Relaxed structures from a DFT study of the gas-phase oxidative addition CuCl + CH4 → CuH(CH3)Cl

They can include metastable forms and fragments. Learned potentials proposed many of the starting structures.

A free molecule (1 C, 1 Cl, 1 Cu and 4 H atoms, triplet), relaxed in ωB97X-D3(BJ):
7
pbc="F F F"
Cu 0.629 -0.731 0.356
C -0.469 0.822 -0.52
H -0.751 1.437 0.341
H -1.286 0.287 -1.016
H 0.327 1.215 -1.167
Cl -0.494 -1.744 1.828
H 2.043 -1.287 0.178

A free molecule (1 C, 1 Cl, 1 Cu and 4 H atoms, singlet), relaxed in ωB97X-D3(BJ):
7
pbc="F F F"
Cu 0.9 -0.652 0.174
C -0.543 0.744 -0.426
H -0.785 1.399 0.414
H -1.387 0.219 -0.879
H 0.22 1.126 -1.13
Cl -0.576 -1.372 1.527
H 2.172 -1.464 0.32
